Relaxed point defects in TaZn2Au3O6 (C2/m)

Each is one defect in a periodic cell, named by the atoms that it adds and removes. Nearby atoms may have rearranged, and its site needn't be the most stable one. Unless it was free, the lattice is the bulk crystal's, which may come from another functional.

Zn in place of one Ta atom (Au36O72Ta11Zn25, charge -3), relaxed in r2SCAN:
144
Lattice="1.7928 0 12.4459 7.1894 -9.3102 -6.2236 7.1894 9.3102 -6.2236" pbc="T T T"
Au 10.777 -3.107 -9.322
Au 10.772 0.002 -9.294
Au 10.777 3.107 -9.324
O 10.749 -3.161 -7.257
O 13.431 -1.473 -7.285
O 13.432 1.472 -7.287
O 10.747 3.156 -7.259
O 10.87 -0.001 -7.24
Zn 7.19 -6.313 -6.225
Ta 9.874 -4.691 -6.241
Zn 7.191 -3.109 -6.223
Zn 12.573 -3.103 -6.229
Zn 9.89 -1.556 -6.218
Ta 7.189 0 -6.224
Ta 12.61 0 -6.228
Zn 9.889 1.553 -6.22
Zn 12.574 3.103 -6.228
Ta 9.872 4.683 -6.243
Zn 7.188 6.312 -6.224
O 6.285 -7.718 -5.162
O 6.203 -4.639 -5.182
O 9.046 -3.152 -5.191
O 6.345 -1.472 -5.166
O 11.743 -1.47 -5.171
O 8.891 0 -5.172
O 14.295 0.001 -5.16
O 6.345 1.474 -5.167
O 11.743 1.475 -5.173
O 9.043 3.153 -5.19
O 6.202 4.64 -5.185
O 6.278 7.714 -5.161
O 9.086 -6.065 -5.119
O 9.078 6.064 -5.121
Au 6.283 -7.743 -3.145
Au 8.993 -6.195 -3.078
Au 6.295 -4.646 -3.117
Au 8.996 -3.1 -3.13
Au 11.687 -1.552 -3.11
Au 6.303 -1.542 -3.097
Au 8.995 0.001 -3.105
Au 14.354 -0.001 -3.07
Au 6.304 1.541 -3.098
Au 11.691 1.555 -3.111
Au 8.994 3.102 -3.128
Au 6.296 4.647 -3.12
Au 8.99 6.194 -3.078
Au 6.277 7.746 -3.143
O 6.387 -4.649 -1.052
O 3.558 -3.182 -1.054
O 8.938 -3.185 -1.063
O 3.771 -0.003 -1.113
O 3.561 3.177 -1.053
O 8.937 3.183 -1.061
O 6.389 4.646 -1.055
O 8.939 -6.145 -1.023
O 11.757 -4.674 -1.043
O 6.264 -1.486 -1.033
O 11.628 -1.493 -1.043
O 9.073 0 -1.043
O 14.342 0.003 -1.047
O 6.263 1.482 -1.034
O 11.629 1.494 -1.044
O 11.761 4.672 -1.042
O 8.94 6.142 -1.024
Zn 8.085 -7.765 -0.002
Ta 8.086 -4.641 -0.001
Zn 5.384 -3.103 -0.002
Zn 10.788 -3.101 -0.002
Zn 2.587 -1.508 -0.006
Zn 8.086 -1.541 -0.001
Zn 13.577 -1.489 0.016
Zn 0 0 0
Ta 5.351 -0.002 0.02
Ta 10.821 0.002 -0.021
Zn 2.596 1.487 -0.021
Zn 8.085 1.541 -0.001
Zn 13.583 1.505 0.008
Zn 5.384 3.101 0
Zn 10.788 3.103 0.001
Ta 8.085 4.641 0
Zn 8.085 7.765 0.001
O 7.232 -6.142 1.023
O 4.41 -4.672 1.041
O 4.542 -1.494 1.043
O 9.908 -1.482 1.032
O 1.83 -0.002 1.045
O 7.099 -0.001 1.041
O 4.544 1.492 1.041
O 9.908 1.486 1.032
O 4.415 4.674 1.041
O 7.232 6.145 1.021
O 9.783 -4.646 1.054
O 7.234 -3.183 1.06
O 12.611 -3.178 1.052
O 12.401 0.004 1.112
O 7.234 3.185 1.062
O 12.613 3.181 1.053
O 9.784 4.649 1.051
Au 7.183 -6.195 3.077
Au 4.492 -4.656 3.111
Au 9.877 -4.647 3.118
Au 7.178 -3.101 3.127
Au 4.481 -1.555 3.11
Au 9.868 -1.541 3.096
Au 1.818 0.002 3.068
Au 7.177 -0.002 3.103
Au 9.868 1.542 3.096
Au 4.484 1.552 3.109
Au 7.176 3.1 3.128
Au 9.877 4.647 3.116
Au 4.492 4.655 3.111
Au 7.179 6.195 3.077
Au 9.889 7.743 3.144
O 7.095 -6.064 5.12
O 7.085 6.065 5.118
O 9.894 -7.714 5.159
O 9.969 -4.64 5.183
O 7.128 -3.153 5.189
O 4.428 -1.475 5.172
O 9.825 -1.474 5.166
O 1.876 -0.001 5.158
O 7.28 0 5.17
O 4.428 1.47 5.17
O 9.826 1.473 5.164
O 7.125 3.152 5.19
O 9.968 4.64 5.181
O 9.887 7.718 5.161
Ta 6.299 -4.684 6.242
Zn 3.597 -3.103 6.227
Zn 6.282 -1.553 6.219
Ta 3.561 0 6.226
Zn 6.281 1.555 6.217
Zn 3.597 3.103 6.227
Zn 8.981 3.109 6.221
Ta 6.297 4.69 6.24
O 5.301 0.001 7.239
O 5.424 -3.157 7.258
O 2.739 -1.472 7.286
O 2.739 1.473 7.284
O 5.422 3.16 7.256
Au 5.394 -3.108 9.323
Au 5.399 -0.003 9.292
Au 5.395 3.107 9.321
Au 2.706 1.564 9.365
